Relaxed surfaces of GeCu2Sb2S6 (P-42m)

Miller indices refer to the conventional cell with roughly a = 10.2 Å, c = 10.2 Å. A slab's termination, or an adsorbate's site, needn't be the most stable one. Unless it was free, the lattice is the bulk crystal's, which may come from another functional.

A (101) slab (16 Cu, 8 Ge, 48 S and 16 Sb atoms), relaxed in r2SCAN+rVV10 with the first 28 atoms held:
88
Lattice="10.3616 0 0 0 14.2206 0 0 0 28.5748" pbc="T T F"
Cu 5.181 1.096 12.431
S 9.139 2.584 12.492
Cu 0 4.512 12.459
S 9.029 6.391 12.527
Ge 0 8.16 12.475
S 3.859 9.838 12.507
S 9.13 10.068 12.603
Cu 5.181 11.725 12.568
S 4.003 3.084 12.66
S 3.753 13.504 12.675
Sb 7.203 3.02 13.823
Sb 2.335 2.116 14.064
S 6.609 0.74 14.225
S 1.333 7.998 14.237
S 1.333 4.465 14.338
S 6.609 11.723 14.35
Sb 2.335 10.347 14.511
Sb 7.203 9.443 14.752
S 4.003 9.378 15.915
S 3.753 13.179 15.899
Cu 5.181 0.737 16.007
S 9.13 2.394 15.971
S 9.029 6.072 16.047
S 3.859 2.624 16.068
Ge 0 4.303 16.1
Cu 0 7.95 16.116
S 9.139 9.879 16.083
Cu 5.181 11.366 16.144
S 1.606 0.576 7.223
S 6.838 5.279 7.581
Sb 2.054 2.814 7.699
Sb 7.253 2.944 7.845
Ge 0.217 11.773 8.548
Cu 0.196 1.188 8.896
S 3.844 6.341 8.93
S 9.173 9.889 8.868
S 3.758 10.194 8.869
S 9.108 13.591 8.93
S 4.098 2.554 8.988
S 9.371 3.15 8.976
Cu 5.223 4.508 9.015
Cu 4.792 8.295 9.348
Sb 8.103 6.194 10.052
Sb 2.978 13.706 10.394
S 6.438 0.932 10.529
Cu 7.779 2.806 10.589
S 1.301 4.664 10.645
S 1.28 8.141 10.58
Ge 7.894 9.98 10.622
S 6.566 8.161 10.673
Ge 2.613 10.072 10.658
S 6.533 11.747 10.687
Cu 2.676 2.845 10.764
S 1.191 11.813 10.853
S 1.252 1.058 11.012
S 6.488 4.71 11.07
Sb 3.055 6.206 11.203
Sb 8.177 13.622 11.229
Sb 8.177 13.061 17.346
Sb 3.055 6.257 17.372
S 6.488 7.753 17.505
S 1.252 11.405 17.563
S 1.191 0.649 17.722
Cu 2.676 9.618 17.811
S 6.533 0.716 17.888
Ge 2.613 2.391 17.917
S 6.566 4.302 17.902
S 1.301 7.799 17.93
Ge 7.894 2.483 17.953
S 1.28 4.321 17.995
Cu 7.779 9.657 17.986
S 6.438 11.531 18.046
Sb 2.978 12.978 18.181
Sb 8.103 6.268 18.523
Cu 4.792 4.168 19.227
S 3.844 6.122 19.644
Cu 5.223 7.955 19.56
S 9.371 9.312 19.599
S 4.098 9.909 19.587
S 9.108 13.092 19.645
S 3.758 2.269 19.706
S 9.173 2.574 19.707
Cu 0.196 11.275 19.679
Ge 0.217 0.69 20.027
Sb 7.253 9.518 20.73
Sb 2.054 9.649 20.875
S 6.838 7.184 20.994
S 1.606 11.887 21.351

A (001) slab (16 Cu, 8 Ge, 48 S and 16 Sb atoms), relaxed in r2SCAN+rVV10:
88
Lattice="10.3616 0 0 0 10.3616 0 0 0 33.7595" pbc="T T F"
Cu 5.377 2.362 7.918
Cu 4.985 7.999 7.918
S 3.635 1.132 7.954
S 0.967 3.681 8.009
S 6.93 3.813 7.962
S 3.432 6.548 7.962
S 9.394 6.681 8.009
S 6.726 9.23 7.954
Sb 8.342 2.253 9.008
Sb 2.019 8.109 9.008
Sb 2.866 3.088 9.216
Sb 7.496 7.273 9.216
Cu 5.181 0 9.286
Cu 0 5.181 9.421
S 1.219 1.213 10.624
S 9.143 9.149 10.624
S 6.544 1.317 10.697
S 3.818 9.045 10.697
S 9.049 3.87 10.844
S 1.313 6.491 10.844
Ge 7.791 0.027 11.987
Ge 0.007 2.547 12.031
Ge 10.355 7.815 12.031
Ge 2.57 10.335 11.987
S 3.882 1.344 13.138
S 6.479 9.017 13.138
S 1.324 3.852 13.234
S 9.037 6.51 13.234
S 9.128 1.229 13.395
S 1.234 9.133 13.395
Cu 5.181 0 14.496
Sb 7.111 3.101 14.565
Cu 0 5.181 14.575
Sb 3.25 7.261 14.565
Sb 2.368 2.29 14.983
Sb 7.994 8.072 14.983
S 3.989 4.003 15.378
S 6.372 6.359 15.378
S 6.696 1.099 15.806
S 9.012 3.836 15.842
S 1.349 6.525 15.842
S 3.666 9.263 15.806
Cu 5.328 2.691 16.695
Cu 5.034 7.67 16.695
Cu 2.691 5.034 17.064
Cu 7.67 5.328 17.064
S 3.836 1.349 17.917
S 6.525 9.012 17.917
S 1.099 3.666 17.953
S 9.263 6.696 17.953
S 6.359 3.989 18.381
S 4.003 6.372 18.381
Sb 8.072 2.368 18.777
Sb 2.29 7.994 18.777
Cu 5.181 0 19.184
Sb 3.101 3.25 19.195
Sb 7.261 7.111 19.195
Cu 0 5.181 19.263
S 1.229 1.234 20.364
S 9.133 9.128 20.364
S 6.51 1.324 20.525
S 3.852 9.037 20.525
S 9.017 3.882 20.621
S 1.344 6.479 20.621
Ge 7.815 0.007 21.729
Ge 2.547 10.355 21.729
Ge 0.027 2.57 21.773
Ge 10.335 7.791 21.773
S 3.87 1.313 22.916
S 6.491 9.049 22.916
S 9.149 1.219 23.136
S 1.317 3.818 23.063
S 9.045 6.544 23.063
S 1.213 9.143 23.136
Cu 5.181 0 24.338
Sb 7.273 2.866 24.544
Cu 0 5.181 24.474
Sb 3.088 7.496 24.544
Sb 2.253 2.019 24.751
Sb 8.109 8.342 24.751
S 6.681 0.967 25.751
S 3.813 3.432 25.798
S 9.23 3.635 25.806
Cu 2.362 4.985 25.841
Cu 7.999 5.377 25.841
S 1.132 6.726 25.806
S 6.548 6.93 25.798
S 3.681 9.394 25.751
